Relaxed structures from a DFT study of the bcc Mo(110) / about 10 Å of melt-quenched Ta2N / bcc Mo(110) junction

They can include metastable forms and reference structures, such as a clean host or a free molecule. Learned potentials proposed many of the starting structures, and made any amorphous part.

One of the parted halves (Mo60N16Ta30), relaxed in r2SCAN with the first 24 atoms held:
106
Lattice="8.9117 0 0 -4.4559 9.4523 0 0 0 43" pbc="T T F"
Mo 2.228 0 6.5
Mo 6.684 0 6.5
Mo 0 1.575 6.5
Mo 4.456 1.575 6.5
Mo 2.228 3.151 6.5
Mo 6.684 3.151 6.5
Mo 0 4.726 6.5
Mo 4.456 4.726 6.5
Mo -2.228 6.302 6.5
Mo 2.228 6.302 6.5
Mo 0 7.877 6.5
Mo 4.456 7.877 6.5
Mo 0 0 8.728
Mo 4.456 0 8.728
Mo 2.228 1.575 8.728
Mo 6.684 1.575 8.728
Mo 0 3.151 8.728
Mo 4.456 3.151 8.728
Mo -2.228 4.726 8.728
Mo 2.228 4.726 8.728
Mo 0 6.302 8.728
Mo 4.456 6.302 8.728
Mo -2.228 7.877 8.728
Mo 2.228 7.877 8.728
Mo 0 4.717 10.947
Mo -0.003 7.889 10.948
Mo 2.224 0.005 10.971
Mo 6.686 0.003 10.969
Mo -0.001 1.563 10.956
Mo 4.454 1.58 10.967
Mo 2.232 3.148 10.958
Mo 6.677 3.14 10.959
Mo 4.466 4.721 10.957
Mo -2.24 6.299 10.955
Mo 2.238 6.308 10.954
Mo 4.452 7.877 10.958
Mo 2.282 4.711 13.149
Mo -0.001 6.315 13.111
Mo 4.461 0.032 13.197
Mo 8.893 0.003 13.232
Mo 2.224 1.564 13.2
Mo 6.675 1.578 13.221
Mo -0.015 3.126 13.163
Mo 4.466 3.149 13.221
Mo 6.663 4.721 13.187
Mo 4.45 6.294 13.214
Mo -2.267 7.879 13.167
Mo 2.236 7.901 13.188
Mo 0.131 4.709 15.192
Mo -0.092 7.876 15.236
Mo -0.032 1.599 15.414
Mo 2.249 3.133 15.399
Mo -2.207 6.271 15.406
Mo 2.158 6.374 15.394
Mo 4.458 1.611 15.463
Mo 6.605 3.158 15.508
Mo 4.37 4.803 15.547
Mo 4.503 7.855 15.453
Mo -2.215 9.441 15.499
Mo 2.225 9.426 15.633
N -1.257 4.785 16.607
N 1.31 7.861 16.83
N 5.089 6.227 16.886
Ta 2.066 4.664 17.611
Ta -0.089 6.38 17.594
N -2.204 9.37 17.635
Ta 0.092 0.227 17.695
Ta -0.295 3.24 17.704
Ta -0.053 9.326 17.712
Ta 3.032 7.242 17.901
Ta 6.629 1.513 18.019
Ta 2.265 1.872 17.959
Ta 4.425 3.189 17.983
Ta -2.819 7.499 18.091
Ta 6.401 4.806 18.156
N 3.434 5.189 18.942
N 1.191 3.304 19.036
N -0.603 7.837 19.093
Ta 4.073 8.474 20.183
Ta -1.298 6.252 20.346
N -3.038 7.396 20.335
Ta 1.214 8.795 20.283
Ta -1.872 9.191 20.304
Ta 0.574 1.811 20.355
Ta 4.736 5.545 20.441
Ta 2.183 4.254 20.516
Ta 4.2 2.02 20.552
Ta 6.878 3.319 20.561
N 5.898 1.098 21.43
N 0.503 7.3 21.514
N 5.145 3.68 21.687
N -0.977 4.752 21.696
Ta 2.543 6.774 21.958
N -1.722 8.721 22.333
Ta 7.798 0.421 22.448
Ta 0.143 3.343 22.607
Ta -3.402 7.693 22.585
N 1.632 4.946 22.719
Ta 0.161 9.217 22.696
Ta 1.915 1.091 22.9
Ta 3.373 3.802 22.895
Ta 6.236 5.009 22.943
Ta -0.065 6.236 23.038
Ta 5.838 2.274 23.183
N 3.833 1.734 23.434
N -3.998 9.323 23.599

One of the parted halves (Mo60N16Ta30, net moment 0.6 μB), relaxed in r2SCAN with the first 24 atoms held:
106
Lattice="8.9117 0 0 -4.4559 9.4523 0 0 0 43" pbc="T T F"
Mo 2.228 0 6.5
Mo 6.684 0 6.5
Mo 0 1.575 6.5
Mo 4.456 1.575 6.5
Mo 2.228 3.151 6.5
Mo 6.684 3.151 6.5
Mo 0 4.726 6.5
Mo 4.456 4.726 6.5
Mo -2.228 6.302 6.5
Mo 2.228 6.302 6.5
Mo 0 7.877 6.5
Mo 4.456 7.877 6.5
Mo 0 0 8.728
Mo 4.456 0 8.728
Mo 2.228 1.575 8.728
Mo 6.684 1.575 8.728
Mo 0 3.151 8.728
Mo 4.456 3.151 8.728
Mo -2.228 4.726 8.728
Mo 2.228 4.726 8.728
Mo 0 6.302 8.728
Mo 4.456 6.302 8.728
Mo -2.228 7.877 8.728
Mo 2.228 7.877 8.728
Mo 0 4.717 10.947
Mo -0.003 7.889 10.948
Mo 2.224 0.005 10.971
Mo 6.686 0.003 10.969
Mo 0 1.564 10.956
Mo 4.454 1.581 10.967
Mo 2.232 3.148 10.958
Mo 6.677 3.141 10.959
Mo 4.466 4.722 10.957
Mo -2.24 6.3 10.955
Mo 2.238 6.308 10.954
Mo 4.453 7.878 10.958
Mo 2.282 4.712 13.149
Mo -0.001 6.316 13.111
Mo 4.461 0.033 13.197
Mo 8.894 0.005 13.233
Mo 2.224 1.565 13.2
Mo 6.675 1.58 13.221
Mo -0.015 3.127 13.163
Mo 4.466 3.15 13.22
Mo 6.663 4.723 13.187
Mo 4.451 6.295 13.214
Mo -2.267 7.88 13.168
Mo 2.236 7.902 13.188
Mo 0.131 4.711 15.191
Mo -0.092 7.877 15.236
Mo -0.03 1.6 15.414
Mo 2.249 3.135 15.397
Mo -2.207 6.272 15.407
Mo 2.158 6.377 15.392
Mo 4.458 1.612 15.463
Mo 6.604 3.159 15.508
Mo 4.37 4.805 15.545
Mo 4.504 7.857 15.454
Mo -2.214 9.441 15.503
Mo 2.225 9.428 15.634
N -1.256 4.788 16.606
N 1.309 7.863 16.83
N 5.089 6.227 16.885
Ta 2.066 4.667 17.608
Ta -0.09 6.383 17.595
N -2.203 9.37 17.649
Ta 0.093 0.229 17.695
Ta -0.294 3.241 17.701
Ta -0.051 9.329 17.712
Ta 3.028 7.246 17.902
Ta 6.63 1.516 18.02
Ta 2.266 1.876 17.954
Ta 4.426 3.194 17.982
Ta -2.825 7.499 18.092
Ta 6.404 4.808 18.157
N 3.432 5.192 18.941
N 1.194 3.306 19.032
N -0.595 7.837 19.096
Ta 4.07 8.477 20.183
Ta 0.566 1.816 20.349
N -3.04 7.4 20.331
Ta 1.207 8.793 20.284
Ta -1.875 9.201 20.295
Ta 4.734 5.548 20.44
Ta -1.3 6.259 20.35
Ta 4.199 2.028 20.549
Ta 2.177 4.26 20.513
Ta 6.881 3.326 20.56
N 5.892 1.105 21.423
N 0.494 7.302 21.527
N 5.146 3.686 21.683
N -0.981 4.762 21.7
Ta 2.534 6.773 21.953
N -1.729 8.73 22.323
Ta 7.791 0.429 22.442
Ta 0.14 3.351 22.604
Ta -3.406 7.7 22.583
N 1.626 4.947 22.71
Ta 0.16 9.226 22.688
Ta 1.913 1.099 22.889
Ta 3.373 3.809 22.893
Ta 6.226 5.016 22.948
Ta -0.068 6.244 23.057
Ta 5.833 2.285 23.181
N 3.829 1.745 23.429
N -4.003 9.329 23.592

One of the parted halves (Mo60N4Ta10), relaxed in r2SCAN with the first 24 atoms held:
74
Lattice="8.9117 0 0 -4.4559 9.4523 0 0 0 43" pbc="T T F"
Mo 1.172 0.018 34.427
Mo 5.628 0.018 34.427
Mo 3.4 1.593 34.427
Mo 7.856 1.593 34.427
Mo 1.172 3.169 34.427
Mo 5.628 3.169 34.427
Mo -1.056 4.744 34.427
Mo 3.4 4.744 34.427
Mo 1.172 6.319 34.427
Mo 5.628 6.319 34.427
Mo -1.056 7.895 34.427
Mo 3.4 7.895 34.427
Mo 3.4 0.018 36.655
Mo 7.856 0.018 36.655
Mo 1.172 1.593 36.655
Mo 5.628 1.593 36.655
Mo -1.056 3.169 36.655
Mo 3.4 3.169 36.655
Mo 1.172 4.744 36.655
Mo 5.628 4.744 36.655
Mo -1.056 6.319 36.655
Mo 3.4 6.319 36.655
Mo -3.284 7.895 36.655
Mo 1.172 7.895 36.655
N 0.146 6.34 24.463
N 3.525 2.869 24.692
N 3.814 7.169 24.727
Ta 3.11 1.073 25.343
Ta 1.97 6.471 25.349
Ta 5.37 3.118 25.394
Ta -0.853 4.808 25.361
Ta -0.961 7.7 25.397
Ta -4.113 8.827 25.384
Ta 7.954 1.832 25.471
Ta 1.528 3.327 25.548
Ta 5.422 6.132 25.528
Ta 5.74 0.058 25.631
N 2.642 4.838 26.445
Mo 1.208 1.587 27.683
Mo 5.586 1.588 27.688
Mo -1.051 3.168 27.709
Mo -1.065 6.295 27.73
Mo 1.211 7.866 27.728
Mo 7.899 0.024 27.753
Mo 3.428 3.256 27.757
Mo 5.683 4.692 27.761
Mo 1.069 4.778 27.844
Mo 3.432 6.239 27.8
Mo -3.272 7.844 27.753
Mo -1.088 9.43 27.768
Mo 7.848 1.583 29.931
Mo 1.17 0.028 29.967
Mo 5.624 0.023 29.963
Mo 3.403 1.598 29.961
Mo 1.17 3.162 29.96
Mo 5.632 3.171 29.966
Mo -1.072 4.728 29.994
Mo 3.409 4.746 29.975
Mo 1.168 6.331 29.982
Mo 5.648 6.33 29.972
Mo -1.039 7.894 29.977
Mo 3.408 7.899 29.983
Mo 3.401 0.016 32.191
Mo 7.853 0.022 32.192
Mo 1.167 1.586 32.187
Mo 5.636 1.589 32.188
Mo -1.049 3.166 32.189
Mo 3.394 3.162 32.199
Mo 1.179 4.743 32.199
Mo 5.617 4.738 32.2
Mo -1.059 6.318 32.195
Mo 3.406 6.329 32.201
Mo -3.277 7.897 32.192
Mo 1.17 7.899 32.2
